Relaxed structures: Cmcm ZrSi2(010) on Pnnm FeP2(010)

6 cells of ZrSi2(010) on 6 of FeP2(010), with [102] along [001]; the film is strained by +2.0% and −3.1% in the plane and +0.5% along its normal. The learned potential PET-MAD placed the film on the substrate, for up to three pairs of terminations. DFT then relaxed up to 6 Å on each side of the interface, with the rest of the substrate held and the rest of the film rigid, and the same atoms of each slab alone.

The interface (48 Fe, 96 P, 48 Si and 24 Zr atoms), relaxed in r2SCAN+rVV10:
216
Lattice="-8.1323 0 0 -2.7108 -9.8365 0 0 0 50.4" pbc="T T F"
P -8.131 -5.731 7.338
P -5.42 -5.731 7.338
P -2.709 -5.731 7.338
P -8.131 -0.813 7.338
P -5.42 -0.813 7.338
P -2.709 -0.813 7.338
Fe -9.489 -7.296 8.173
Fe -6.778 -7.296 8.173
Fe -4.067 -7.296 8.173
Fe -6.778 -2.378 8.173
Fe -4.067 -2.378 8.173
Fe -1.356 -2.378 8.173
P -8.132 -8.938 8.785
P -5.421 -8.938 8.785
P -2.71 -8.938 8.785
P -8.132 -4.019 8.785
P -5.421 -4.019 8.785
P -2.71 -4.019 8.785
P -9.488 -6.527 10.156
P -6.777 -6.527 10.156
P -4.066 -6.527 10.156
P -6.777 -1.609 10.156
P -4.066 -1.609 10.156
P -1.356 -1.609 10.156
Fe -8.132 -9.831 10.871
Fe -5.421 -9.831 10.871
Fe -2.71 -9.831 10.871
Fe -8.132 -4.913 10.871
Fe -5.421 -4.913 10.871
Fe -2.71 -4.913 10.871
P -9.487 -8.23 11.6
P -6.776 -8.23 11.6
P -4.065 -8.23 11.6
P -6.776 -3.312 11.6
P -4.065 -3.312 11.6
P -1.354 -3.312 11.6
P -8.132 -5.758 12.927
P -5.422 -5.758 12.927
P -2.711 -5.758 12.927
P -8.132 -0.84 12.927
P -5.422 -0.84 12.927
P -2.711 -0.84 12.927
Fe -9.488 -7.377 13.661
Fe -6.777 -7.377 13.661
Fe -4.066 -7.377 13.661
Fe -6.777 -2.459 13.661
Fe -4.066 -2.459 13.661
Fe -1.355 -2.459 13.661
P -8.132 -8.996 14.396
P -5.421 -8.996 14.396
P -2.711 -8.996 14.396
P -8.132 -4.078 14.396
P -5.422 -4.078 14.396
P -2.711 -4.078 14.396
P -9.488 -6.537 15.737
P -6.777 -6.537 15.737
P -4.066 -6.537 15.737
P -6.777 -1.619 15.737
P -4.066 -1.619 15.737
P -1.355 -1.619 15.737
Fe -8.132 -4.918 16.472
Fe -5.421 -4.918 16.472
Fe -2.711 -4.918 16.472
Fe -5.422 0 16.472
Fe -2.711 0 16.472
Fe 0 0 16.472
P -9.488 -8.217 17.206
P -6.777 -8.217 17.206
P -4.066 -8.217 17.206
P -6.777 -3.299 17.206
P -4.066 -3.299 17.206
P -1.355 -3.299 17.206
P -8.132 -5.758 18.548
P -5.422 -5.758 18.548
P -2.711 -5.758 18.548
P -8.132 -0.84 18.548
P -5.422 -0.84 18.548
P -2.711 -0.84 18.548
Fe -9.488 -7.377 19.282
Fe -6.777 -7.377 19.282
Fe -4.066 -7.377 19.282
Fe -6.777 -2.459 19.282
Fe -4.066 -2.459 19.282
Fe -1.355 -2.459 19.282
P -8.132 -8.996 20.017
P -5.421 -8.996 20.017
P -2.711 -8.996 20.017
P -8.132 -4.078 20.017
P -5.422 -4.078 20.017
P -2.711 -4.078 20.017
P -9.488 -6.537 21.358
P -6.777 -6.537 21.358
P -4.066 -6.537 21.358
P -6.777 -1.619 21.358
P -4.066 -1.619 21.358
P -1.355 -1.619 21.358
Fe -8.132 -4.918 22.093
Fe -5.421 -4.918 22.093
Fe -2.711 -4.918 22.093
Fe -5.422 0 22.093
Fe -2.711 0 22.093
Fe 0 0 22.093
P -9.488 -8.217 22.828
P -6.777 -8.217 22.828
P -4.066 -8.217 22.828
P -6.777 -3.299 22.828
P -4.066 -3.299 22.828
P -1.355 -3.299 22.828
P -8.119 -5.772 24.155
P -5.423 -5.78 24.157
P -2.721 -5.766 24.158
P -2.713 -0.859 24.168
P -8.142 -0.846 24.172
P -5.423 -0.84 24.172
Fe -9.486 -7.366 24.872
Fe -6.771 -7.398 24.895
Fe -4.066 -7.393 24.908
Fe -4.079 -2.464 24.909
Fe -1.357 -2.47 24.92
Fe -6.783 -2.443 24.9
P -8.134 -8.989 25.646
P -5.426 -9.021 25.636
P -2.724 -8.988 25.635
P -8.116 -4.076 25.623
P -5.426 -4.083 25.603
P -2.713 -4.072 25.629
P -9.476 -6.462 26.891
P -6.761 -6.55 26.965
P -4.069 -6.516 27.002
P -4.087 -1.604 27.036
P -1.345 -1.615 27.049
P -6.788 -1.537 26.975
Fe -8.088 -4.913 27.615
Fe -5.409 -4.904 27.599
Fe -8.149 -9.766 27.707
Fe -2.74 -9.759 27.684
Fe -2.692 -4.898 27.656
Fe -2.736 -0.038 27.667
P -9.556 -8.148 28.222
P -6.661 -3.276 28.32
P -6.764 -8.195 28.441
P -4.275 -8.222 28.442
P -4.06 -3.371 28.42
P -1.206 -3.369 28.436
Zr -2.6 -4.845 30.402
Zr -4.415 -1.666 30.402
Zr -3.923 -9.83 30.522
Zr -5.705 -6.7 30.453
Zr -8.79 -8.307 30.573
Zr -7.659 -3.342 30.616
Si -6.886 -0.884 31.123
Si -3.183 -7.369 31.199
Si -8.239 -5.81 31.165
Si -5.108 -4.164 31.156
Si -1.965 -2.407 31.238
Si -6.361 -9.131 31.276
Si -3.52 -3.323 32.736
Si -4.791 -8.221 32.766
Si -9.779 -6.593 32.811
Si -6.655 -4.986 32.757
Si -8.444 -1.653 32.789
Si -5.305 -0.09 32.779
Zr -10.467 -9.054 33.609
Zr -7.3 -7.44 33.598
Zr -4.15 -5.772 33.607
Zr -9.149 -4.131 33.608
Zr -5.978 -2.516 33.605
Zr -2.8 -0.867 33.595
Si -6.415 -9.063 35.735
Si -3.252 -7.423 35.735
Si -8.222 -5.784 35.735
Si -5.059 -4.144 35.735
Si -1.897 -2.505 35.735
Si -6.866 -0.866 35.735
Si -8.9 -8.242 35.763
Si -5.737 -6.602 35.763
Si -2.575 -4.963 35.763
Si -7.544 -3.323 35.763
Si -4.382 -1.684 35.763
Si -1.219 -0.044 35.763
Zr -4.835 -8.24 37.895
Zr -9.804 -6.601 37.895
Zr -6.642 -4.961 37.895
Zr -3.479 -3.322 37.895
Zr -8.449 -1.682 37.895
Zr -5.287 -0.043 37.895
Si -10.481 -9.06 38.69
Si -7.319 -7.421 38.69
Si -4.156 -5.781 38.69
Si -9.126 -4.142 38.69
Si -5.963 -2.503 38.69
Si -2.801 -0.863 38.69
Si -8.899 -8.245 40.27
Si -5.736 -6.605 40.27
Si -2.574 -4.966 40.27
Si -7.543 -3.326 40.27
Si -4.381 -1.687 40.27
Si -1.218 -0.047 40.27
Zr -6.414 -9.065 40.999
Zr -3.251 -7.425 40.999
Zr -8.221 -5.786 40.999
Zr -5.058 -4.146 40.999
Zr -1.896 -2.507 40.999
Zr -6.866 -0.868 40.999
Si -10.488 -9.061 43.173
Si -4.83 -8.249 43.196
Si -7.325 -7.421 43.173
Si -9.8 -6.609 43.196
Si -4.163 -5.782 43.173
Si -6.638 -4.97 43.196
Si -9.132 -4.143 43.173
Si -3.475 -3.331 43.196
Si -5.97 -2.503 43.173
Si -8.445 -1.691 43.196
Si -2.807 -0.864 43.173
Si -5.282 -0.052 43.196

The strained slab of Cmcm ZrSi2(010) alone (48 Si and 24 Zr atoms), relaxed in r2SCAN+rVV10:
72
Lattice="-8.1323 0 0 -2.7108 -9.8365 0 0 0 25.6" pbc="T T F"
Zr -8.915 -8.226 6.554
Zr -5.753 -6.586 6.554
Zr -2.591 -4.946 6.554
Zr -7.56 -3.307 6.554
Zr -4.397 -1.668 6.554
Zr -1.234 -0.028 6.554
Si -6.43 -9.045 6.833
Si -3.268 -7.405 6.824
Si -8.238 -5.766 6.826
Si -5.076 -4.126 6.834
Si -1.913 -2.487 6.831
Si -6.882 -0.848 6.83
Si -4.848 -8.225 8.581
Si -9.819 -6.586 8.579
Si -6.658 -4.947 8.581
Si -3.494 -3.307 8.582
Si -8.463 -1.668 8.582
Si -5.301 -0.029 8.582
Zr -10.496 -9.046 9.474
Zr -7.334 -7.407 9.474
Zr -4.171 -5.766 9.474
Zr -9.141 -4.127 9.474
Zr -5.979 -2.488 9.474
Zr -2.816 -0.848 9.474
Si -6.43 -9.047 11.594
Si -8.915 -8.226 11.622
Si -3.267 -7.407 11.594
Si -5.753 -6.586 11.622
Si -8.237 -5.768 11.594
Si -2.59 -4.947 11.622
Si -5.074 -4.128 11.594
Si -7.56 -3.307 11.622
Si -1.912 -2.489 11.594
Si -4.397 -1.668 11.622
Si -6.882 -0.85 11.594
Si -1.235 -0.028 11.622
Zr -4.85 -8.224 13.754
Zr -9.82 -6.585 13.754
Zr -6.657 -4.945 13.754
Zr -3.495 -3.306 13.754
Zr -8.464 -1.666 13.754
Zr -5.302 -0.027 13.754
Si -10.497 -9.044 14.549
Si -7.334 -7.405 14.549
Si -4.172 -5.765 14.549
Si -9.141 -4.126 14.549
Si -5.979 -2.487 14.549
Si -2.816 -0.847 14.549
Si -8.914 -8.229 16.129
Si -5.752 -6.589 16.129
Si -2.589 -4.95 16.129
Si -7.559 -3.31 16.129
Si -4.396 -1.671 16.129
Si -1.234 -0.031 16.129
Zr -6.429 -9.049 16.858
Zr -3.267 -7.409 16.858
Zr -8.236 -5.77 16.858
Zr -5.074 -4.13 16.858
Zr -1.911 -2.491 16.858
Zr -6.881 -0.852 16.858
Si -10.503 -9.045 19.032
Si -7.341 -7.405 19.032
Si -4.178 -5.766 19.032
Si -9.148 -4.127 19.032
Si -5.985 -2.487 19.032
Si -2.823 -0.848 19.032
Si -4.846 -8.233 19.055
Si -9.816 -6.593 19.055
Si -6.653 -4.954 19.055
Si -3.491 -3.315 19.055
Si -8.46 -1.675 19.055
Si -5.298 -0.036 19.055

The interface (48 Fe, 96 P, 48 Si and 24 Zr atoms), relaxed in r2SCAN+rVV10:
216
Lattice="-8.1323 0 0 -2.7108 -9.8365 0 0 0 50.4" pbc="T T F"
P -8.131 -5.731 7.339
P -5.42 -5.731 7.339
P -2.709 -5.731 7.339
P -8.131 -0.813 7.339
P -5.42 -0.813 7.339
P -2.709 -0.813 7.339
Fe -9.489 -7.296 8.173
Fe -6.778 -7.296 8.173
Fe -4.067 -7.296 8.173
Fe -6.778 -2.378 8.173
Fe -4.067 -2.378 8.173
Fe -1.356 -2.378 8.173
P -8.132 -8.938 8.785
P -5.421 -8.938 8.785
P -2.71 -8.938 8.785
P -8.132 -4.019 8.785
P -5.421 -4.019 8.785
P -2.71 -4.019 8.785
P -9.488 -6.527 10.156
P -6.777 -6.527 10.156
P -4.066 -6.527 10.156
P -6.777 -1.609 10.156
P -4.066 -1.609 10.156
P -1.356 -1.609 10.156
Fe -8.132 -9.831 10.872
Fe -5.421 -9.831 10.872
Fe -2.71 -9.831 10.872
Fe -8.132 -4.913 10.872
Fe -5.421 -4.913 10.872
Fe -2.71 -4.913 10.872
P -9.487 -8.23 11.601
P -6.776 -8.23 11.601
P -4.065 -8.23 11.601
P -6.776 -3.312 11.601
P -4.065 -3.312 11.601
P -1.354 -3.312 11.601
P -8.132 -5.758 12.927
P -5.422 -5.758 12.927
P -2.711 -5.758 12.927
P -8.132 -0.84 12.927
P -5.422 -0.84 12.927
P -2.711 -0.84 12.927
Fe -9.488 -7.377 13.662
Fe -6.777 -7.377 13.662
Fe -4.066 -7.377 13.662
Fe -6.777 -2.459 13.662
Fe -4.066 -2.459 13.662
Fe -1.355 -2.459 13.662
P -8.132 -8.996 14.396
P -5.421 -8.996 14.396
P -2.711 -8.996 14.396
P -8.132 -4.078 14.396
P -5.422 -4.078 14.396
P -2.711 -4.078 14.396
P -9.488 -6.537 15.738
P -6.777 -6.537 15.738
P -4.066 -6.537 15.738
P -6.777 -1.619 15.738
P -4.066 -1.619 15.738
P -1.355 -1.619 15.738
Fe -8.132 -4.918 16.472
Fe -5.421 -4.918 16.472
Fe -2.711 -4.918 16.472
Fe -5.422 0 16.472
Fe -2.711 0 16.472
Fe 0 0 16.472
P -9.488 -8.217 17.207
P -6.777 -8.217 17.207
P -4.066 -8.217 17.207
P -6.777 -3.299 17.207
P -4.066 -3.299 17.207
P -1.355 -3.299 17.207
P -8.132 -5.758 18.548
P -5.422 -5.758 18.548
P -2.711 -5.758 18.548
P -8.132 -0.84 18.548
P -5.422 -0.84 18.548
P -2.711 -0.84 18.548
Fe -9.488 -7.377 19.283
Fe -6.777 -7.377 19.283
Fe -4.066 -7.377 19.283
Fe -6.777 -2.459 19.283
Fe -4.066 -2.459 19.283
Fe -1.355 -2.459 19.283
P -8.132 -8.996 20.017
P -5.421 -8.996 20.017
P -2.711 -8.996 20.017
P -8.132 -4.078 20.017
P -5.422 -4.078 20.017
P -2.711 -4.078 20.017
P -9.488 -6.537 21.359
P -6.777 -6.537 21.359
P -4.066 -6.537 21.359
P -6.777 -1.619 21.359
P -4.066 -1.619 21.359
P -1.355 -1.619 21.359
Fe -8.132 -4.918 22.093
Fe -5.421 -4.918 22.093
Fe -2.711 -4.918 22.093
Fe -5.422 0 22.093
Fe -2.711 0 22.093
Fe 0 0 22.093
P -9.488 -8.217 22.828
P -6.777 -8.217 22.828
P -4.066 -8.217 22.828
P -6.777 -3.299 22.828
P -4.066 -3.299 22.828
P -1.355 -3.299 22.828
P -8.135 -0.856 24.15
P -8.15 -5.76 24.171
P -5.421 -5.766 24.154
P -2.717 -5.778 24.152
P -5.42 -0.835 24.197
P -2.721 -0.844 24.156
Fe -9.493 -7.392 24.92
Fe -6.796 -7.365 24.907
Fe -4.078 -7.387 24.888
Fe -6.774 -2.459 24.904
Fe -4.071 -2.451 24.905
Fe -1.363 -2.453 24.892
P -5.445 -9 25.629
P -2.712 -9.018 25.622
P -8.155 -4.063 25.642
P -5.418 -4.068 25.62
P -2.727 -4.077 25.605
P -8.134 -8.982 25.699
P -4.085 -6.507 26.914
P -6.799 -6.431 26.919
P -9.539 -6.519 26.997
P -6.76 -1.591 26.984
P -4.047 -1.575 27.003
P -1.398 -1.579 26.954
Fe -5.403 -4.89 27.644
Fe -2.768 -4.902 27.593
Fe -5.447 -9.78 27.675
Fe -8.191 -4.898 27.747
Fe -8.139 -0.049 27.679
Fe -8.141 -9.802 27.847
P -4.052 -8.214 28.294
P -1.478 -3.316 28.284
P -9.568 -8.21 28.421
P -6.617 -8.03 28.399
P -6.79 -3.339 28.372
P -4.014 -3.281 28.486
Si -7.081 -1.055 29.612
Si -8.427 -6.045 29.862
Si -6.513 -9.607 30.004
Si -5.246 -4.601 30.058
Si -3.356 -7.612 30.291
Si -2.035 -2.74 30.337
Zr -5.967 -7.014 30.908
Zr -7.667 -3.617 30.866
Zr -4.564 -2.11 30.948
Zr -1.314 -0.291 30.921
Zr -9.029 -8.52 30.971
Zr -2.727 -5.22 31.094
Si -6.8 -5.282 33.04
Si -10.618 -9.354 33.111
Si -4.989 -8.547 33.062
Si -7.491 -7.726 33.11
Si -9.957 -6.903 33.1
Si -4.331 -6.095 33.117
Si -9.251 -4.45 33.131
Si -3.661 -3.631 33.112
Si -6.133 -2.821 33.094
Si -8.599 -1.977 33.055
Si -2.961 -1.181 33.083
Si -5.441 -0.369 33.079
Zr -6.572 -9.37 35.263
Zr -3.409 -7.731 35.263
Zr -8.379 -6.091 35.263
Zr -5.217 -4.452 35.263
Zr -2.054 -2.813 35.263
Zr -7.024 -1.173 35.263
Si -9.056 -8.551 36.057
Si -5.893 -6.912 36.057
Si -2.731 -5.272 36.057
Si -7.701 -3.633 36.057
Si -4.538 -1.993 36.057
Si -1.375 -0.354 36.057
Si -10.636 -9.373 37.618
Si -7.473 -7.734 37.618
Si -4.311 -6.095 37.618
Si -9.281 -4.455 37.618
Si -6.118 -2.816 37.618
Si -2.955 -1.176 37.618
Zr -4.989 -8.553 38.415
Zr -9.959 -6.914 38.415
Zr -6.796 -5.274 38.415
Zr -3.634 -3.635 38.415
Zr -8.603 -1.995 38.415
Zr -5.441 -0.356 38.415
Si -9.055 -8.552 40.545
Si -5.892 -6.912 40.545
Si -2.73 -5.273 40.545
Si -7.699 -3.633 40.545
Si -4.537 -1.994 40.545
Si -1.374 -0.354 40.545
Si -6.571 -9.37 40.588
Si -3.409 -7.73 40.588
Si -8.378 -6.091 40.588
Si -5.216 -4.451 40.588
Si -2.053 -2.812 40.588
Si -7.023 -1.173 40.588
Zr -10.639 -9.371 42.68
Zr -7.476 -7.732 42.68
Zr -4.314 -6.093 42.68
Zr -9.284 -4.453 42.68
Zr -6.121 -2.814 42.68
Zr -2.959 -1.174 42.68
Si -4.993 -8.552 43.296
Si -9.962 -6.912 43.296
Si -6.8 -5.273 43.296
Si -3.637 -3.634 43.296
Si -8.607 -1.994 43.296
Si -5.444 -0.355 43.296

The strained slab of Cmcm ZrSi2(010) alone (48 Si and 24 Zr atoms), relaxed in r2SCAN+rVV10:
72
Lattice="-8.1323 0 0 -2.7108 -9.8365 0 0 0 25.92" pbc="T T F"
Si -6.647 -9.318 6.534
Si -3.484 -7.678 6.534
Si -8.454 -6.039 6.534
Si -5.291 -4.399 6.534
Si -2.129 -2.76 6.534
Si -7.098 -1.121 6.534
Zr -9.131 -8.498 7.107
Zr -5.969 -6.859 7.107
Zr -2.806 -5.219 7.107
Zr -7.776 -3.58 7.107
Zr -4.613 -1.94 7.107
Zr -1.451 -0.301 7.107
Si -2.58 -9.317 9.243
Si -5.066 -8.498 9.21
Si -7.55 -7.678 9.243
Si -1.903 -6.859 9.21
Si -4.387 -6.039 9.243
Si -6.873 -5.219 9.21
Si -1.225 -4.399 9.243
Si -3.711 -3.58 9.21
Si -6.195 -2.76 9.243
Si -0.548 -1.94 9.21
Si -3.032 -1.12 9.243
Si -5.518 -0.301 9.21
Zr -6.647 -9.317 11.384
Zr -3.485 -7.678 11.384
Zr -8.454 -6.038 11.384
Zr -5.292 -4.399 11.384
Zr -2.13 -2.76 11.384
Zr -7.099 -1.12 11.384
Si -9.131 -8.498 12.178
Si -5.969 -6.859 12.178
Si -2.806 -5.219 12.178
Si -7.776 -3.58 12.178
Si -4.613 -1.94 12.178
Si -1.451 -0.301 12.178
Si -2.579 -9.32 13.739
Si -7.549 -7.681 13.739
Si -4.386 -6.042 13.739
Si -1.224 -4.402 13.739
Si -6.193 -2.763 13.739
Si -3.031 -1.123 13.739
Zr -5.064 -8.5 14.536
Zr -1.902 -6.861 14.536
Zr -6.872 -5.221 14.536
Zr -3.709 -3.582 14.536
Zr -0.546 -1.942 14.536
Zr -5.516 -0.303 14.536
Si -6.646 -9.317 16.709
Si -9.13 -8.498 16.666
Si -3.484 -7.677 16.709
Si -5.968 -6.859 16.666
Si -8.454 -6.038 16.709
Si -2.805 -5.22 16.666
Si -5.291 -4.398 16.709
Si -7.775 -3.58 16.666
Si -2.129 -2.759 16.709
Si -4.612 -1.941 16.666
Si -7.098 -1.12 16.709
Si -1.45 -0.301 16.666
Zr -2.582 -9.318 18.801
Zr -7.552 -7.679 18.801
Zr -4.389 -6.04 18.801
Zr -1.227 -4.4 18.801
Zr -6.197 -2.761 18.801
Zr -3.034 -1.121 18.801
Si -5.068 -8.499 19.417
Si -1.905 -6.859 19.417
Si -6.875 -5.22 19.417
Si -3.713 -3.58 19.417
Si -0.55 -1.941 19.417
Si -5.52 -0.302 19.417

The interface (48 Fe, 96 P, 48 Si and 24 Zr atoms), relaxed in r2SCAN+rVV10:
216
Lattice="-8.1323 0 0 -2.7108 -9.8365 0 0 0 50.4" pbc="T T F"
P -8.131 -5.731 7.542
P -5.42 -5.731 7.542
P -2.709 -5.731 7.542
P -8.131 -0.813 7.542
P -5.42 -0.813 7.542
P -2.709 -0.813 7.542
Fe -9.489 -7.296 8.376
Fe -6.778 -7.296 8.376
Fe -4.067 -7.296 8.376
Fe -6.778 -2.378 8.376
Fe -4.067 -2.378 8.376
Fe -1.356 -2.378 8.376
P -8.132 -8.938 8.988
P -5.421 -8.938 8.988
P -2.71 -8.938 8.988
P -8.132 -4.019 8.988
P -5.421 -4.019 8.988
P -2.71 -4.019 8.988
P -9.488 -6.527 10.359
P -6.777 -6.527 10.359
P -4.066 -6.527 10.359
P -6.777 -1.609 10.359
P -4.066 -1.609 10.359
P -1.356 -1.609 10.359
Fe -8.132 -9.831 11.074
Fe -5.421 -9.831 11.074
Fe -2.71 -9.831 11.074
Fe -8.132 -4.913 11.074
Fe -5.421 -4.913 11.074
Fe -2.71 -4.913 11.074
P -9.487 -8.23 11.803
P -6.776 -8.23 11.803
P -4.065 -8.23 11.803
P -6.776 -3.312 11.803
P -4.065 -3.312 11.803
P -1.354 -3.312 11.803
P -8.132 -5.758 13.13
P -5.422 -5.758 13.13
P -2.711 -5.758 13.13
P -8.132 -0.84 13.13
P -5.422 -0.84 13.13
P -2.711 -0.84 13.13
Fe -9.488 -7.377 13.864
Fe -6.777 -7.377 13.864
Fe -4.066 -7.377 13.864
Fe -6.777 -2.459 13.864
Fe -4.066 -2.459 13.864
Fe -1.355 -2.459 13.864
P -8.132 -8.996 14.599
P -5.421 -8.996 14.599
P -2.711 -8.996 14.599
P -8.132 -4.078 14.599
P -5.422 -4.078 14.599
P -2.711 -4.078 14.599
P -9.488 -6.537 15.94
P -6.777 -6.537 15.94
P -4.066 -6.537 15.94
P -6.777 -1.619 15.94
P -4.066 -1.619 15.94
P -1.355 -1.619 15.94
Fe -8.132 -4.918 16.675
Fe -5.421 -4.918 16.675
Fe -2.711 -4.918 16.675
Fe -5.422 0 16.675
Fe -2.711 0 16.675
Fe 0 0 16.675
P -9.488 -8.217 17.41
P -6.777 -8.217 17.41
P -4.066 -8.217 17.41
P -6.777 -3.299 17.41
P -4.066 -3.299 17.41
P -1.355 -3.299 17.41
P -8.132 -5.758 18.751
P -5.422 -5.758 18.751
P -2.711 -5.758 18.751
P -8.132 -0.84 18.751
P -5.422 -0.84 18.751
P -2.711 -0.84 18.751
Fe -9.488 -7.377 19.486
Fe -6.777 -7.377 19.486
Fe -4.066 -7.377 19.486
Fe -6.777 -2.459 19.486
Fe -4.066 -2.459 19.486
Fe -1.355 -2.459 19.486
P -8.132 -8.996 20.22
P -5.421 -8.996 20.22
P -2.711 -8.996 20.22
P -8.132 -4.078 20.22
P -5.422 -4.078 20.22
P -2.711 -4.078 20.22
P -9.488 -6.537 21.562
P -6.777 -6.537 21.562
P -4.066 -6.537 21.562
P -6.777 -1.619 21.562
P -4.066 -1.619 21.562
P -1.355 -1.619 21.562
Fe -8.132 -4.918 22.296
Fe -5.421 -4.918 22.296
Fe -2.711 -4.918 22.296
Fe -5.422 0 22.296
Fe -2.711 0 22.296
Fe 0 0 22.296
P -9.488 -8.217 23.031
P -6.777 -8.217 23.031
P -4.066 -8.217 23.031
P -6.777 -3.299 23.031
P -4.066 -3.299 23.031
P -1.355 -3.299 23.031
P -8.129 -5.763 24.361
P -5.407 -5.766 24.359
P -2.7 -5.781 24.359
P -8.135 -0.846 24.369
P -5.409 -0.844 24.353
P -2.71 -0.849 24.364
Fe -9.472 -7.389 25.12
Fe -6.763 -7.363 25.088
Fe -4.057 -7.388 25.121
Fe -4.061 -2.461 25.113
Fe -1.358 -2.465 25.12
Fe -6.767 -2.446 25.103
P -8.126 -8.998 25.819
P -5.432 -9 25.831
P -8.099 -4.067 25.826
P -5.386 -4.075 25.827
P -2.688 -4.1 25.817
P -2.719 -9.006 25.854
P -6.743 -6.456 27.11
P -6.747 -1.523 27.125
P -9.436 -6.532 27.203
P -4.048 -6.527 27.178
P -4.07 -1.57 27.182
P -1.404 -1.585 27.188
Fe -8.151 -9.77 27.912
Fe -5.473 -9.8 27.916
Fe -2.639 -4.963 27.874
Fe -5.333 -4.881 27.914
Fe -8.003 -4.826 27.881
Fe -0.067 -0.038 27.949
P -6.853 -8.149 28.458
P -1.336 -3.355 28.492
P -3.958 -3.319 28.517
P -6.649 -3.229 28.479
P -9.569 -8.272 28.574
P -4.125 -8.241 28.574
Si -2.261 -5.563 30.293
Si -0.336 -0.93 30.329
Si -5.272 -0.191 30.281
Si -4.618 -5.275 30.434
Si -7.07 -4.784 30.375
Si -2.845 -0.399 30.362
Si -7.275 -7.12 30.469
Si -4.848 -7.686 30.635
Si -3.892 -2.602 30.647
Si -6.419 -2.272 30.585
Si -1.075 -3.391 30.702
Si -9.597 -7.832 30.815
Zr -6.559 -8.676 32.571
Zr -8.54 -5.288 32.643
Zr -5.364 -3.705 32.643
Zr -2.095 -1.935 32.64
Zr -7.031 -0.348 32.591
Zr -3.43 -6.848 32.673
Si -4.106 -9.355 33.428
Si -5.978 -6.156 33.413
Si -2.828 -4.394 33.45
Si -7.782 -2.82 33.429
Si -4.595 -1.23 33.444
Si -9.077 -7.768 33.47
Si -2.563 -8.564 34.999
Si -7.533 -6.924 34.999
Si -4.371 -5.285 34.999
Si -1.208 -3.646 34.999
Si -6.178 -2.006 34.999
Si -3.015 -0.367 34.999
Zr -8.211 -9.383 35.796
Zr -5.049 -7.743 35.796
Zr -1.886 -6.104 35.796
Zr -6.856 -4.465 35.796
Zr -3.693 -2.825 35.796
Zr -0.531 -1.186 35.796
Si -4.146 -9.383 37.928
Si -9.115 -7.744 37.928
Si -5.953 -6.104 37.928
Si -2.79 -4.465 37.928
Si -7.76 -2.825 37.928
Si -4.597 -1.186 37.928
Si -6.631 -8.562 37.956
Si -3.468 -6.923 37.956
Si -8.438 -5.283 37.956
Si -5.275 -3.644 37.956
Si -2.113 -2.004 37.956
Si -7.083 -0.365 37.956
Zr -2.565 -8.562 40.061
Zr -7.535 -6.923 40.061
Zr -4.372 -5.283 40.061
Zr -1.21 -3.644 40.061
Zr -6.18 -2.004 40.061
Zr -3.017 -0.365 40.061
Si -8.213 -9.381 40.976
Si -5.051 -7.741 40.976
Si -1.888 -6.102 40.976
Si -6.858 -4.463 40.976
Si -3.695 -2.823 40.976
Si -0.533 -1.184 40.976
Si -6.63 -8.561 42.682
Si -3.468 -6.921 42.682
Si -8.437 -5.282 42.682
Si -5.275 -3.643 42.682
Si -2.112 -2.003 42.682
Si -7.082 -0.364 42.682
Zr -4.147 -9.38 43.004
Zr -9.117 -7.741 43.004
Zr -5.954 -6.101 43.004
Zr -2.792 -4.462 43.004
Zr -7.761 -2.822 43.004
Zr -4.599 -1.183 43.004

The strained slab of Cmcm ZrSi2(010) alone (48 Si and 24 Zr atoms), relaxed in r2SCAN+rVV10:
72
Lattice="-8.1323 0 0 -2.7108 -9.8365 0 0 0 25.92" pbc="T T F"
Si -2.219 -5.695 6.187
Si -7.912 -9.733 6.408
Si -5.09 -7.784 6.83
Si -7.127 -6.741 6.815
Si -0.588 -1.396 6.833
Si -6.683 -4.385 6.908
Si -6.087 -2.066 6.922
Si -4.396 -5.213 6.978
Si -1.309 -3.598 7.013
Si -3.632 -2.755 7.042
Si -2.813 -0.332 6.969
Si -9.213 -7.718 7.22
Zr -6.983 -0.379 8.925
Zr -3.403 -6.869 8.962
Zr -8.341 -5.271 9.03
Zr -6.57 -8.545 9.095
Zr -5.201 -3.628 9.162
Zr -2.042 -1.981 9.204
Si -4.059 -9.336 9.794
Si -9.057 -7.726 9.84
Si -5.873 -6.097 9.81
Si -2.701 -4.465 9.805
Si -7.684 -2.802 9.82
Si -4.537 -1.16 9.815
Si -2.484 -8.545 11.392
Si -7.454 -6.906 11.392
Si -4.291 -5.266 11.392
Si -1.129 -3.627 11.392
Si -6.098 -1.988 11.392
Si -2.936 -0.348 11.392
Zr -8.132 -9.364 12.188
Zr -4.969 -7.725 12.188
Zr -1.807 -6.086 12.188
Zr -6.776 -4.446 12.188
Zr -3.614 -2.807 12.188
Zr -0.451 -1.167 12.188
Si -4.066 -9.365 14.321
Si -6.551 -8.544 14.349
Si -9.036 -7.725 14.321
Si -3.389 -6.904 14.349
Si -5.873 -6.086 14.321
Si -8.358 -5.265 14.349
Si -2.711 -4.447 14.321
Si -5.196 -3.625 14.349
Si -7.68 -2.807 14.321
Si -2.033 -1.986 14.349
Si -4.518 -1.168 14.321
Si -7.003 -0.346 14.349
Zr -2.486 -8.544 16.454
Zr -7.455 -6.904 16.454
Zr -4.293 -5.265 16.454
Zr -1.13 -3.625 16.454
Zr -6.1 -1.986 16.454
Zr -2.938 -0.347 16.454
Si -8.133 -9.362 17.369
Si -4.971 -7.723 17.369
Si -1.808 -6.084 17.369
Si -6.778 -4.444 17.369
Si -3.616 -2.805 17.369
Si -0.453 -1.165 17.369
Si -6.55 -8.543 19.075
Si -3.388 -6.903 19.075
Si -8.358 -5.264 19.075
Si -5.195 -3.624 19.075
Si -2.033 -1.985 19.075
Si -7.002 -0.345 19.075
Zr -4.068 -9.362 19.396
Zr -9.037 -7.722 19.396
Zr -5.875 -6.083 19.396
Zr -2.712 -4.444 19.396
Zr -7.682 -2.804 19.396
Zr -4.519 -1.165 19.396
